Relaxed structures: Y3ScO6

In Y3ScO6, a fraction x of the Y atoms was replaced by Bi. Every composition used one cell of 20 atoms with 6 of these sites, and the atoms and the lattice relaxed.

Y3ScO6 (R-3), relaxed in r2SCAN (VASP):
{"group": "R-3", "cell": {"a": 9.451, "c": 10.968}, "sites": [["O", "18f", 0.0273, 0.2095, 0.4032], ["O", "18f", 0.0277, 0.1858, 0.8794], ["Sc", "3a", 0, 0, 0], ["Sc", "3b", 0, 0, 0.5], ["Y", "18f", 0.0412, 0.267, 0.2058]]}

Y3ScO6 (R-3), relaxed in LAK (VASP):
{"group": "R-3", "cell": {"a": 9.532, "c": 11.049}, "sites": [["O", "18f", 0.0275, 0.2092, 0.4031], ["O", "18f", 0.0277, 0.1856, 0.8796], ["Sc", "3a", 0, 0, 0], ["Sc", "3b", 0, 0, 0.5], ["Y", "18f", 0.0408, 0.2665, 0.206]]}

Y5BiSc2O12 (P1), relaxed in PBEsol (VASP):
20
Lattice="4.7318 2.7336 3.6547 -4.7241 2.7303 3.6473 0.0009 -5.4611 3.649" pbc="T T T"
O -1.121 -1.384 4.37
O 1.854 -0.233 4.43
O -0.725 1.723 4.477
O 1.078 -4.198 4.923
O 3.072 2.892 4.922
Y -3.266 -0.863 5.048
O -4.106 1.211 4.974
Y 2.42 -2.393 5.056
Y 0.865 3.267 5.057
Sc 0.013 0.001 5.504
Bi -0.874 -3.288 5.902
O -3.169 -2.958 5.926
Y 3.267 0.87 5.902
Y -2.398 2.389 5.928
O 4.114 -1.205 5.988
O -1.01 4.158 5.99
O -1.847 0.23 6.545
O 1.131 1.501 6.545
O 0.789 -1.679 6.552
Sc 0 5.449 7.296

YBi2ScO6 (P1), relaxed in PBEsol (VASP):
20
Lattice="4.8444 2.8119 3.6541 -4.8412 2.7988 3.6597 -0.0097 -5.637 3.6764" pbc="T T T"
Sc 4.832 2.783 3.669
O -1.104 -1.414 4.351
O 1.89 -0.185 4.414
O -0.813 1.712 4.421
O 1.037 -4.418 4.988
O -4.229 1.267 5.001
O 3.223 2.953 4.977
Bi 2.479 -2.45 5.06
Bi -3.338 -0.923 5.054
Bi 0.879 3.368 5.055
Sc 0.009 -0.006 5.464
Bi -0.889 -3.427 5.905
Y 3.354 0.891 5.893
Y -2.469 2.445 5.915
O -3.255 -3.085 6.006
O -1.055 4.237 6.042
O 4.161 -1.244 6.077
O 0.629 -1.671 6.598
O -1.75 0.357 6.589
O 1.192 1.373 6.583

YBi2ScO6 (P1), relaxed in LAK (VASP):
20
Lattice="4.9483 2.8717 3.6611 -4.9327 2.8392 3.6651 -0.0204 -5.7714 3.7087" pbc="T T T"
Sc 4.924 2.826 3.669
O -1.157 -1.384 4.37
O 1.922 -0.211 4.439
O -0.807 1.713 4.405
O -4.298 1.256 4.983
O 3.301 3.002 5
Bi 0.896 3.475 5.049
O 0.999 -4.557 5.053
Bi 2.557 -2.464 5.075
Bi -3.371 -1.009 5.058
Sc 0.016 -0.013 5.516
Y 3.448 0.907 5.91
Y -2.518 2.488 5.916
Bi -0.89 -3.585 5.954
O -3.37 -3.179 5.983
O -1.062 4.31 6.011
O 4.19 -1.306 6.103
O 0.571 -1.718 6.673
O -1.704 0.435 6.667
O 1.255 1.312 6.661

YBi5Sc2O12 (P1), relaxed in PBEsol (VASP):
20
Lattice="4.9312 2.8653 3.6389 -4.8939 2.8232 3.6222 -0.0178 -5.7168 3.6518" pbc="T T T"
Sc -4.861 2.779 3.63
O -1.143 -1.385 4.338
O 1.784 -0.291 4.338
O -0.783 1.744 4.384
O 1.059 -4.481 4.944
O -4.164 1.28 4.909
Bi 2.514 -2.453 5.037
O 3.338 3.057 4.96
Bi 0.877 3.444 5.029
Bi -3.398 -0.949 5.054
Sc 0.007 0.004 5.45
Bi -0.887 -3.486 5.864
O -3.271 -3.159 5.932
Bi 3.414 0.967 5.858
Y -2.47 2.479 5.852
O 4.283 -1.372 5.981
O -1.014 4.263 6.011
O 0.576 -1.672 6.582
O -1.753 0.391 6.565
O 1.184 1.391 6.577

Bi3ScO6 (R-3), relaxed in PBEsol (VASP):
{"group": "R-3", "cell": {"a": 10.026, "c": 10.788}, "sites": [["Bi", "18f", 0.0451, 0.2625, 0.2025], ["O", "18f", 0.0241, 0.177, 0.8795], ["O", "18f", 0.0425, 0.1976, 0.3959], ["Sc", "3a", 0, 0, 0], ["Sc", "3b", 0, 0, 0.5]]}
